Relaxed structures from a DFT study of the Σ9 (221)[1-10] symmetric tilt grain boundary in rock-salt TiN

They can include metastable forms and reference structures, such as a clean host or a free molecule. Learned potentials proposed many of the starting structures, and made any amorphous part.

One form of the boundary (68 N and 68 Ti atoms), relaxed in r2SCAN:
136
Lattice="5.9852 0 0 0 8.9778 0 0 0 25.1894" pbc="T T T"
Ti 0.006 0.501 0.431
N 1.506 4.99 0.446
N 4.478 4.997 0.437
Ti 2.99 0.502 0.455
Ti 1.504 2.998 1.171
Ti 4.492 3.014 1.15
N 2.985 7.482 1.161
N 5.983 7.483 1.164
N 1.496 0.997 1.841
N 4.489 0.994 1.845
Ti 0 5.455 1.788
Ti 2.999 5.509 1.92
N 0.024 3.485 2.57
N 2.983 3.505 2.566
Ti 1.511 7.98 2.635
Ti 4.457 7.962 2.602
Ti 3.046 1.533 3.193
Ti 5.925 1.478 3.193
N 4.548 5.974 3.245
N 1.441 5.998 3.26
Ti 4.481 3.908 3.96
Ti 1.535 4.139 3.97
N 5.982 8.494 3.987
N 2.965 8.576 3.954
Ti 5.932 6.414 4.525
N 4.492 1.989 4.641
Ti 4.469 0.108 5.263
N 0.016 4.525 5.31
Ti 1.476 0.108 5.401
N 3.008 4.525 5.354
N 1.499 1.989 6.022
Ti 2.939 6.414 6.138
Ti 1.488 3.908 6.703
Ti 4.527 4.139 6.693
N 2.989 8.494 6.677
N 5.958 8.576 6.71
N 1.555 5.974 7.418
N 4.434 5.998 7.403
Ti 0.053 1.533 7.47
Ti 2.932 1.478 7.471
Ti 4.503 7.98 8.028
N 3.017 3.485 8.094
N 5.975 3.505 8.097
Ti 1.464 7.962 8.061
Ti 0.006 5.509 8.744
N 1.497 0.994 8.819
N 4.489 0.997 8.822
Ti 2.993 5.455 8.875
Ti 1.499 3.014 9.514
Ti 4.496 2.998 9.493
N 2.99 7.483 9.5
N 5.977 7.482 9.502
Ti 2.998 0.501 10.233
Ti 5.983 0.502 10.208
N 1.485 4.997 10.227
N 4.498 4.99 10.218
N 0 2.497 10.931
N 2.995 2.497 10.926
Ti 1.501 6.989 10.916
Ti 4.491 6.99 10.916
N 1.496 0 11.629
N 4.489 0 11.629
Ti 5.978 4.508 11.601
Ti 3 4.47 11.657
Ti 1.492 1.989 12.343
Ti 4.487 1.988 12.342
N 2.993 6.481 12.327
N 5.983 6.48 12.332
N 1.507 3.981 13.032
N 4.48 3.987 13.04
Ti 5.98 8.476 13.025
Ti 2.995 8.476 13.05
Ti 1.494 5.964 13.745
N 0.002 1.494 13.759
N 3 1.496 13.756
Ti 4.481 5.98 13.766
Ti 0 3.523 14.383
N 1.496 7.984 14.44
N 4.489 7.981 14.436
Ti 2.986 3.469 14.515
Ti 1.529 1.016 15.197
Ti 4.474 0.997 15.23
N 3.002 5.472 15.161
N 5.961 5.493 15.165
N 1.437 3.004 15.84
Ti 2.939 7.445 15.788
Ti 0.061 7.5 15.788
N 4.544 2.98 15.855
N 3.02 0.402 16.549
N 0.003 0.484 16.581
Ti 4.451 4.839 16.565
Ti 1.505 5.07 16.555
Ti 0.053 2.564 17.12
N 1.493 6.989 17.236
N 2.977 4.453 17.948
N 5.97 4.453 17.905
Ti 1.517 8.869 17.858
Ti 4.509 8.869 17.995
N 4.486 6.989 18.617
Ti 3.046 2.564 18.733
N 0.027 0.402 19.304
N 2.996 0.484 19.271
Ti 1.458 4.839 19.288
Ti 4.497 5.07 19.298
N 1.551 2.98 19.998
N 4.43 3.004 20.013
Ti 5.932 7.445 20.065
Ti 3.053 7.5 20.065
Ti 1.482 0.997 20.623
Ti 4.521 1.016 20.656
N 0.01 5.472 20.692
N 2.969 5.493 20.688
Ti 5.979 3.469 21.338
N 1.496 7.981 21.417
N 4.488 7.984 21.413
Ti 2.993 3.523 21.47
N 0.008 1.496 22.097
N 2.995 1.494 22.094
Ti 1.489 5.98 22.087
Ti 4.486 5.964 22.108
N 1.487 3.987 22.813
N 4.5 3.981 22.821
Ti 0.003 8.476 22.803
Ti 2.987 8.476 22.828
Ti 1.495 1.988 23.511
Ti 4.484 1.989 23.51
N 0 6.481 23.526
N 2.99 6.48 23.521
N 1.496 0 24.224
N 4.489 0 24.224
Ti 0.008 4.47 24.195
Ti 2.985 4.508 24.252
N 0.002 2.497 24.927
N 2.993 2.497 24.922
Ti 1.498 6.99 24.937
Ti 4.494 6.989 24.937

One form of the boundary (68 N and 68 Ti atoms), relaxed in r2SCAN:
136
Lattice="5.9852 0 0 0 8.9778 0 0 0 25.1927" pbc="T T T"
N 1.496 3.061 0.008
N 4.489 3.056 0.011
Ti 2.997 7.578 0.006
Ti 5.981 7.578 0.006
Ti 4.489 1.021 0.667
N 0 5.55 0.681
N 2.993 5.55 0.681
Ti 1.496 1.073 0.763
N 4.489 8.028 1.439
N 1.496 8.051 1.429
Ti 0.016 3.531 1.468
Ti 2.977 3.531 1.468
Ti 4.489 6.014 1.968
Ti 1.496 6.06 1.95
N 3.036 1.559 2.127
N 5.942 1.559 2.127
N 4.489 4.107 2.831
N 1.496 4.21 2.79
Ti 0.013 8.657 2.809
Ti 2.98 8.657 2.809
Ti 4.489 2.02 3.429
N 4.489 0.045 4.166
Ti 0.008 4.568 4.22
Ti 2.984 4.568 4.22
N 1.496 8.949 4.203
N 0.001 6.431 4.85
N 2.991 6.431 4.85
Ti 1.496 1.824 5.031
N 1.496 3.909 5.523
N 4.489 3.96 5.541
Ti 3.017 8.37 5.552
Ti 5.96 8.37 5.552
Ti 1.496 5.93 6.23
Ti 4.489 5.985 6.209
N 0.066 1.421 6.279
N 2.927 1.421 6.279
Ti 3.021 3.421 6.896
Ti 5.957 3.421 6.896
N 1.496 7.912 6.966
N 4.489 7.923 6.966
Ti 4.489 0.956 7.595
Ti 1.496 0.906 7.747
N 2.995 5.411 7.663
N 5.983 5.411 7.663
N 1.496 2.926 8.345
N 4.489 2.923 8.349
Ti 2.994 7.404 8.357
Ti 5.984 7.404 8.357
N 3.008 0.428 9.073
N 5.969 0.428 9.073
Ti 1.496 4.912 9.08
Ti 4.489 4.923 9.051
Ti 0.001 2.432 9.762
Ti 2.992 2.432 9.762
N 1.496 6.917 9.777
N 4.489 6.908 9.777
N 2.995 4.423 10.473
N 5.983 4.423 10.473
Ti 1.496 8.902 10.48
Ti 4.489 8.917 10.461
N 1.496 1.919 11.171
N 4.489 1.922 11.179
Ti 0.004 6.413 11.19
Ti 2.988 6.413 11.19
Ti 1.496 3.919 11.877
Ti 4.489 3.918 11.868
N 3.01 8.399 11.886
N 5.967 8.399 11.886
Ti 0.004 1.4 12.602
Ti 2.988 1.4 12.602
N 1.496 5.922 12.608
N 4.489 5.917 12.605
N 0 3.428 13.278
N 2.992 3.428 13.278
Ti 1.496 7.957 13.263
Ti 4.489 7.905 13.359
N 1.496 0.95 14.036
N 4.489 0.927 14.025
Ti 3.009 5.447 14.065
Ti 5.969 5.447 14.065
Ti 4.489 2.918 14.547
Ti 1.496 2.964 14.564
N 0.044 7.419 14.723
N 2.949 7.419 14.723
Ti 3.005 0.321 15.406
Ti 5.973 0.321 15.406
N 4.489 4.767 15.387
N 1.496 4.87 15.427
Ti 1.496 6.957 16.025
N 4.489 0.029 16.8
Ti 3.001 4.41 16.817
Ti 5.977 4.41 16.817
N 1.496 8.933 16.762
N 2.994 2.547 17.446
N 5.984 2.547 17.446
Ti 4.489 7.153 17.627
Ti 0.025 0.608 18.149
Ti 2.968 0.608 18.149
N 1.496 5.018 18.137
N 4.489 5.069 18.119
Ti 1.496 2.992 18.806
Ti 4.489 3.048 18.826
N 3.058 7.557 18.876
N 5.92 7.557 18.876
Ti 0.028 5.557 19.492
Ti 2.964 5.557 19.492
N 1.496 1.055 19.562
N 4.489 1.065 19.563
Ti 1.496 8.022 20.192
N 0.002 3.566 20.259
N 2.991 3.566 20.259
Ti 4.489 8.072 20.343
N 1.496 6.055 20.945
N 4.489 6.052 20.941
Ti 0.001 1.574 20.953
Ti 2.992 1.574 20.953
Ti 1.496 4.055 21.648
Ti 4.489 4.066 21.676
N 0.016 8.55 21.669
N 2.977 8.55 21.669
N 1.496 2.069 22.373
N 4.489 2.061 22.373
Ti 2.993 6.546 22.358
Ti 5.984 6.546 22.358
Ti 1.496 0.061 23.057
Ti 4.489 0.075 23.076
N 0.002 4.554 23.069
N 2.99 4.554 23.069
Ti 2.997 2.565 23.786
Ti 5.981 2.565 23.786
N 1.496 7.056 23.775
N 4.489 7.058 23.767
N 0.018 0.579 24.483
N 2.975 0.579 24.483
Ti 1.496 5.06 24.465
Ti 4.489 5.059 24.474

One form of the boundary (38 N and 38 Ti atoms), relaxed in r2SCAN:
76
Lattice="2.9926 0 0 0 8.9778 0 0 0 28.0761" pbc="T T T"
Ti 0 0.742 0.634
N 1.496 5.238 0.634
N 0 7.734 1.313
Ti 1.496 3.255 1.353
N 1.496 1.242 2.05
Ti 0 5.772 2.063
N 0 3.746 2.765
Ti 1.496 8.226 2.751
Ti 0 1.647 3.492
N 1.496 6.237 3.483
Ti 1.496 4.213 4.04
N 0 8.71 4.113
N 1.496 2.323 4.834
Ti 0 6.914 4.813
N 1.496 6.812 6.235
Ti 0 2.425 6.257
N 0 4.221 6.957
Ti 1.496 8.702 7.029
N 1.496 1.748 7.587
Ti 0 6.136 7.578
Ti 1.496 3.738 8.319
N 0 8.234 8.305
Ti 0 1.283 9.006
N 1.496 5.731 9.02
Ti 1.496 7.744 9.717
N 0 3.245 9.757
N 1.496 0.75 10.435
Ti 0 5.231 10.435
N 0 7.227 11.137
Ti 1.496 2.728 11.16
N 1.496 4.737 11.846
Ti 0 0.236 11.858
N 0 2.244 12.554
Ti 1.496 6.733 12.554
Ti 0 4.253 13.25
N 1.496 8.73 13.261
Ti 1.496 1.76 13.947
N 0 6.239 13.97
N 1.496 3.739 14.672
Ti 0 8.235 14.672
N 0 1.244 15.351
Ti 1.496 5.723 15.391
Ti 0 3.206 16.101
N 1.496 7.736 16.088
Ti 1.496 0.751 16.789
N 0 5.232 16.803
N 1.496 2.741 17.521
Ti 0 7.33 17.53
Ti 1.496 4.765 18.078
N 0 0.268 18.151
Ti 0 2.064 18.851
N 1.496 6.655 18.872
N 1.496 2.166 20.273
Ti 0 6.553 20.295
N 0 4.757 20.995
Ti 1.496 0.276 21.067
Ti 0 2.841 21.616
N 1.496 7.229 21.625
N 0 0.743 22.343
Ti 1.496 5.24 22.357
Ti 0 7.695 23.044
N 1.496 3.247 23.058
Ti 1.496 1.234 23.755
N 0 5.733 23.795
Ti 0 3.747 24.473
N 1.496 8.228 24.473
N 0 1.75 25.175
Ti 1.496 6.249 25.198
N 1.496 4.241 25.884
Ti 0 8.741 25.896
Ti 1.496 2.244 26.592
N 0 6.733 26.592
N 1.496 0.248 27.299
Ti 0 4.725 27.288
N 0 2.739 28.008
Ti 1.496 7.217 27.985

One form of the boundary (34 N and 34 Ti atoms), relaxed in r2SCAN:
68
Lattice="2.9926 0 0 0 8.9778 0 0 0 25.2501" pbc="T T T"
N 1.496 3.17 0.034
Ti 0 7.696 0.03
Ti 1.496 1.171 0.718
N 0 5.673 0.742
Ti 0 3.584 1.495
N 1.496 8.168 1.464
Ti 1.496 6.153 2.011
N 0 1.652 2.07
N 1.496 4.253 2.825
Ti 0 8.855 2.791
Ti 0 4.46 4.234
N 1.496 8.865 4.215
N 0 6.282 4.918
Ti 1.496 1.778 4.99
N 1.496 3.808 5.574
Ti 0 8.186 5.568
N 0 1.318 6.27
Ti 1.496 5.799 6.283
Ti 0 3.339 6.998
N 1.496 7.788 6.996
Ti 1.496 0.825 7.691
N 0 5.302 7.734
N 1.496 2.811 8.413
Ti 0 7.289 8.398
N 0 0.316 9.106
Ti 1.496 4.802 9.138
Ti 0 2.315 9.82
N 1.496 6.8 9.824
N 0 4.306 10.543
Ti 1.496 8.797 10.512
N 1.496 1.808 11.229
Ti 0 6.306 11.248
N 0 8.296 11.906
Ti 1.496 3.8 11.958
Ti 0 1.282 12.656
N 1.496 5.807 12.659
Ti 1.496 7.807 13.343
N 0 3.305 13.367
N 1.496 0.809 14.089
Ti 0 5.394 14.12
Ti 1.496 2.825 14.636
N 0 7.326 14.695
Ti 0 0.123 15.416
N 1.496 4.725 15.45
N 1.496 0.112 16.84
Ti 0 4.517 16.859
N 0 2.696 17.543
Ti 1.496 7.199 17.615
Ti 0 0.792 18.193
N 1.496 5.169 18.199
Ti 1.496 3.179 18.908
N 0 7.66 18.895
N 1.496 1.19 19.621
Ti 0 5.639 19.623
Ti 1.496 8.153 20.316
N 0 3.676 20.359
Ti 0 1.689 21.023
N 1.496 6.166 21.038
N 0 8.662 21.731
Ti 1.496 4.176 21.763
N 1.496 2.178 22.449
Ti 0 6.663 22.445
Ti 1.496 0.181 23.137
N 0 4.672 23.168
Ti 0 2.672 23.873
N 1.496 7.17 23.854
N 0 0.682 24.531
Ti 1.496 5.178 24.583

One form of the boundary (34 N and 34 Ti atoms), relaxed in r2SCAN:
68
Lattice="2.9926 0 0 0 8.9778 0 0 0 25.2514" pbc="T T T"
Ti 1.496 0.184 0.628
N 0 4.676 0.66
N 1.496 7.173 1.346
Ti 0 2.675 1.365
N 0 0.685 2.022
Ti 1.496 5.182 2.074
N 1.496 3.174 2.775
Ti 0 7.7 2.772
Ti 1.496 1.174 3.46
N 0 5.677 3.484
Ti 0 3.587 4.235
N 1.496 8.172 4.205
N 0 1.656 4.812
Ti 1.496 6.156 4.752
Ti 0 8.857 5.533
N 1.496 4.257 5.566
Ti 0 4.458 6.976
N 1.496 8.862 6.956
Ti 1.496 1.775 7.733
N 0 6.278 7.661
N 1.496 3.805 8.316
Ti 0 8.183 8.309
N 0 1.314 9.013
Ti 1.496 5.795 9.025
Ti 0 3.335 9.74
N 1.496 7.784 9.738
Ti 1.496 0.821 10.433
N 0 5.298 10.476
Ti 0 7.285 11.14
N 1.496 2.808 11.156
N 0 0.312 11.848
Ti 1.496 4.798 11.88
Ti 0 2.311 12.562
N 1.496 6.796 12.566
N 0 4.302 13.285
Ti 1.496 8.793 13.254
N 1.496 1.804 13.972
Ti 0 6.303 13.991
N 0 8.292 14.648
Ti 1.496 3.796 14.699
Ti 0 1.278 15.398
N 1.496 5.804 15.401
N 0 3.301 16.109
Ti 1.496 7.804 16.086
N 1.496 0.806 16.83
Ti 0 5.391 16.861
Ti 1.496 2.822 17.378
N 0 7.322 17.438
Ti 0 0.121 18.158
N 1.496 4.721 18.192
N 1.496 0.115 19.582
Ti 0 4.52 19.602
N 0 2.7 20.286
Ti 1.496 7.203 20.359
Ti 0 0.795 20.935
N 1.496 5.173 20.941
N 0 7.664 21.638
Ti 1.496 3.183 21.651
N 1.496 1.194 22.364
Ti 0 5.643 22.365
N 0 3.68 23.102
Ti 1.496 8.157 23.059
Ti 0 1.693 23.765
N 1.496 6.17 23.781
Ti 1.496 4.18 24.506
N 0 8.666 24.473
N 1.496 2.182 25.192
Ti 0 6.667 25.188

One form of the boundary (102 N and 102 Ti atoms), relaxed in r2SCAN:
204
Lattice="8.9778 0 0 0 8.9778 0 0 0 25.1883" pbc="T T T"
N 1.497 2.066 0.003
N 4.491 2.068 0.009
N 7.48 2.069 0.015
Ti 5.989 6.552 0.003
Ti 8.977 6.554 0.001
Ti 1.499 0.077 0.692
Ti 4.48 0.074 0.696
Ti 7.488 0.074 0.702
N 3 4.57 0.734
N 5.988 4.568 0.73
N 8.968 4.564 0.721
Ti 0.008 2.57 1.431
Ti 2.988 2.57 1.414
Ti 5.984 2.57 1.444
N 1.497 7.063 1.411
N 4.489 7.063 1.408
N 7.48 7.063 1.408
N 2.996 0.575 2.087
N 5.983 0.577 2.085
N 8.976 0.576 2.085
Ti 1.5 5.062 2.117
Ti 4.465 5.075 2.152
Ti 7.502 5.073 2.16
N 1.494 3.074 2.847
Ti 2.993 7.583 2.839
Ti 5.986 7.592 2.822
Ti 8.974 7.587 2.829
N 4.494 3.066 2.852
N 7.477 3.066 2.854
Ti 1.496 1.057 3.497
Ti 4.498 1.067 3.527
Ti 7.47 1.067 3.523
N 0.014 5.568 3.539
N 2.98 5.57 3.542
N 5.984 5.565 3.542
N 4.469 8.074 4.245
N 7.5 8.073 4.247
Ti 3.006 3.499 4.324
Ti 8.961 3.49 4.329
N 1.496 8.067 4.274
Ti 5.988 3.437 4.352
N 5.984 1.525 4.849
Ti 1.49 6.06 4.779
N 0.005 1.562 4.855
N 2.987 1.563 4.854
Ti 4.565 6.096 4.889
Ti 7.408 6.099 4.892
N 4.477 4.118 5.643
N 7.492 4.118 5.642
N 1.495 4.174 5.643
Ti 5.983 8.572 5.602
Ti 2.992 8.794 5.603
Ti 8.977 8.791 5.603
N 5.987 6.542 6.333
Ti 5.983 4.625 6.926
Ti 0.001 4.527 7.033
Ti 2.989 4.524 7.038
N 1.495 8.936 7.008
N 4.458 8.974 7.013
N 7.512 8.974 7.013
Ti 1.496 1.877 7.708
Ti 4.464 1.91 7.7
Ti 7.506 1.913 7.698
N 3.016 6.387 7.702
N 8.955 6.388 7.709
Ti 5.985 8.447 8.326
N 1.496 3.919 8.377
N 4.501 3.958 8.361
N 7.468 3.957 8.36
Ti 3.002 8.274 8.364
Ti 8.967 8.275 8.362
N 0.002 1.433 9.028
N 2.991 1.433 9.027
N 5.986 1.431 9.012
Ti 1.498 5.906 9.051
Ti 4.42 5.892 9.16
Ti 7.548 5.889 9.159
Ti 5.984 3.436 9.733
Ti 0.008 3.431 9.781
Ti 2.985 3.432 9.785
N 1.495 7.899 9.783
N 4.502 7.888 9.758
N 7.47 7.888 9.759
Ti 4.491 0.92 10.442
Ti 7.479 0.918 10.44
Ti 1.497 0.94 10.457
N 3.001 5.406 10.516
N 5.986 5.401 10.515
N 8.968 5.407 10.514
N 1.497 2.911 11.191
N 4.488 2.915 11.18
N 7.48 2.915 11.175
Ti 2.997 7.41 11.183
Ti 5.985 7.404 11.163
Ti 8.974 7.411 11.184
N 0.001 0.432 11.873
N 2.992 0.431 11.878
N 5.985 0.427 11.869
Ti 1.495 4.912 11.897
Ti 4.511 4.911 11.927
Ti 7.462 4.91 11.94
Ti 0.001 2.424 12.595
Ti 2.989 2.425 12.597
Ti 5.988 2.428 12.587
N 1.498 6.908 12.609
N 4.487 6.91 12.603
N 7.481 6.912 12.598
N 0.01 4.414 13.315
N 2.99 4.41 13.324
N 5.978 4.408 13.328
Ti 1.489 8.903 13.297
Ti 4.498 8.904 13.29
Ti 7.479 8.901 13.286
N 1.498 1.915 14.002
N 4.489 1.915 14.002
N 7.481 1.914 14.005
Ti 2.994 6.407 14.038
Ti 5.99 6.408 14.008
Ti 8.97 6.408 14.025
Ti 4.513 3.903 14.747
Ti 7.477 3.916 14.711
N 0.002 8.402 14.679
N 2.994 8.401 14.679
N 5.982 8.403 14.681
Ti 1.476 3.905 14.754
Ti 0.004 1.391 15.423
Ti 2.992 1.386 15.416
Ti 5.984 1.395 15.433
N 1.501 5.912 15.448
N 4.484 5.912 15.447
N 7.484 5.904 15.441
N 2.994 3.413 16.136
N 5.998 3.408 16.136
N 8.964 3.41 16.133
Ti 1.508 7.911 16.118
Ti 4.479 7.911 16.121
Ti 7.482 7.92 16.091
N 1.478 0.905 16.841
N 4.509 0.904 16.839
N 7.482 0.911 16.868
Ti 0.017 5.488 16.923
Ti 2.99 5.541 16.946
Ti 5.972 5.479 16.918
Ti 7.487 2.918 17.374
N 5.991 7.415 17.449
N 8.972 7.416 17.449
N 2.994 7.452 17.443
Ti 1.57 2.879 17.486
Ti 4.413 2.882 17.483
Ti 0.001 0.186 18.197
Ti 5.986 0.183 18.197
Ti 2.995 0.406 18.197
N 7.483 4.804 18.237
N 1.486 4.86 18.237
N 4.501 4.86 18.237
N 2.991 2.435 18.927
Ti 2.995 4.353 19.52
N 1.466 0.004 19.608
N 4.519 0.004 19.607
N 7.483 0.042 19.602
Ti -0.001 4.451 19.628
Ti 5.989 4.454 19.632
N 0.023 2.59 20.303
N 5.962 2.591 20.296
Ti 1.472 7.065 20.292
Ti 4.514 7.067 20.294
Ti 7.482 7.1 20.302
Ti 2.993 0.53 20.92
Ti 0.011 0.703 20.956
Ti 5.976 0.704 20.958
N 1.51 5.021 20.954
N 4.476 5.02 20.955
N 7.482 5.059 20.971
Ti 7.48 3.072 21.645
N 2.992 7.547 21.606
N 5.987 7.545 21.621
N 8.976 7.545 21.622
Ti 1.43 3.089 21.753
Ti 4.558 3.086 21.754
Ti 2.994 5.542 22.327
N 1.507 1.09 22.354
N 4.476 1.09 22.352
N 7.483 1.079 22.377
Ti 5.993 5.545 22.379
Ti 8.969 5.547 22.376
Ti 1.499 8.06 23.034
Ti 4.487 8.058 23.036
N 0.01 3.571 23.108
N 2.991 3.577 23.109
N 5.977 3.572 23.11
Ti 7.48 8.037 23.051
Ti 0.004 1.567 23.779
Ti 2.992 1.574 23.757
Ti 5.98 1.567 23.777
N 1.498 6.063 23.769
N 4.49 6.063 23.774
N 7.481 6.067 23.786
Ti 1.515 4.068 24.534
Ti 4.467 4.067 24.521
Ti 7.483 4.065 24.492
N 5.986 8.546 24.472
N 8.977 8.546 24.467
N 2.993 8.551 24.463
Ti 2.99 6.55 25.181

One form of the boundary (68 N and 68 Ti atoms), relaxed in r2SCAN:
136
Lattice="5.9852 0 0 0 8.9778 0 0 0 25.1323" pbc="T T T"
N 1.493 2.966 0.088
N 4.492 2.966 0.088
Ti 0 7.46 0.093
Ti 2.993 7.474 0.095
Ti 1.495 0.977 0.829
Ti 4.49 0.977 0.829
N 0 5.455 0.751
N 2.993 5.46 0.753
Ti 0 3.484 1.525
Ti 2.993 3.476 1.482
N 1.482 7.947 1.502
N 4.503 7.947 1.502
Ti 1.55 5.948 2.113
Ti 4.435 5.948 2.113
N 0 1.486 2.266
N 2.993 1.492 2.255
N 1.485 4.012 2.889
N 4.5 4.012 2.889
Ti 2.993 8.316 2.898
Ti 0 8.506 2.923
N 2.993 6.44 3.55
Ti 1.519 1.963 3.611
Ti 4.466 1.963 3.611
N 1.514 0.023 4.247
N 4.471 0.023 4.247
Ti 2.993 4.557 4.208
Ti 0 4.609 4.32
N 0 6.522 4.916
N 1.506 4.063 5.591
N 4.48 4.063 5.591
Ti 0 8.519 5.645
Ti 2.993 8.766 5.634
N 0 1.476 6.412
N 2.993 1.518 6.406
Ti 1.435 6.047 6.366
Ti 4.551 6.047 6.366
Ti 0 3.386 6.891
Ti 2.993 3.452 6.9
N 1.517 8.022 7
N 4.469 8.022 7
Ti 1.483 1.01 7.732
Ti 4.502 1.01 7.732
N 0 5.509 7.697
N 2.993 5.514 7.703
N 1.494 3.015 8.388
N 4.491 3.015 8.388
Ti 0 7.535 8.425
Ti 2.993 7.517 8.4
Ti 1.503 5.015 9.092
Ti 4.482 5.015 9.092
N 0 0.522 9.161
N 2.993 0.517 9.155
Ti 0 2.515 9.799
Ti 2.993 2.522 9.825
N 1.498 7.008 9.833
N 4.487 7.008 9.833
Ti 1.496 0.019 10.547
Ti 4.489 0.019 10.547
N 0 4.51 10.513
N 2.993 4.517 10.505
N 1.494 2.011 11.232
N 4.491 2.011 11.232
Ti 0 6.5 11.246
Ti 2.993 6.487 11.238
Ti 1.494 4.011 11.912
Ti 4.491 4.011 11.912
N 0 8.493 11.971
N 2.993 8.486 11.962
Ti 0 1.518 12.659
Ti 2.993 1.503 12.661
N 1.493 6.012 12.654
N 4.492 6.012 12.654
N 0 3.523 13.317
N 2.993 3.518 13.319
Ti 1.495 8 13.395
Ti 4.49 8 13.395
Ti 2.993 5.502 14.048
N 1.482 1.031 14.068
N 4.503 1.031 14.068
Ti 0 5.494 14.091
Ti 1.55 3.03 14.679
Ti 4.435 3.03 14.679
N 0 7.491 14.832
N 2.993 7.486 14.821
Ti 0 0.472 15.489
Ti 2.993 0.662 15.464
N 1.485 4.966 15.455
N 4.5 4.966 15.455
N 2.993 2.537 16.116
Ti 1.519 7.015 16.177
Ti 4.466 7.015 16.177
Ti 2.993 4.421 16.774
N 1.514 8.955 16.813
N 4.471 8.955 16.813
Ti 0 4.369 16.886
N 0 2.456 17.482
Ti 2.993 0.212 18.2
Ti 0 0.458 18.212
N 1.506 4.915 18.157
N 4.48 4.915 18.157
Ti 1.435 2.931 18.932
Ti 4.551 2.931 18.932
N 0 7.502 18.978
N 2.993 7.459 18.972
Ti 2.993 5.525 19.466
Ti 0 5.592 19.457
N 1.517 0.956 19.566
N 4.469 0.956 19.566
N 0 3.469 20.263
N 2.993 3.464 20.269
Ti 1.483 7.968 20.298
Ti 4.502 7.968 20.298
Ti 0 1.443 20.991
Ti 2.993 1.461 20.966
N 1.494 5.963 20.955
N 4.491 5.963 20.955
Ti 1.503 3.962 21.658
Ti 4.482 3.962 21.658
N 0 8.456 21.728
N 2.993 8.461 21.721
N 1.498 1.97 22.399
N 4.487 1.97 22.399
Ti 0 6.463 22.365
Ti 2.993 6.456 22.391
N 0 4.468 23.08
N 2.993 4.461 23.071
Ti 1.496 8.958 23.113
Ti 4.489 8.958 23.113
Ti 0 2.478 23.812
Ti 2.993 2.49 23.804
N 1.494 6.967 23.798
N 4.491 6.967 23.798
N 0 0.485 24.537
N 2.993 0.491 24.528
Ti 1.494 4.967 24.478
Ti 4.491 4.967 24.478
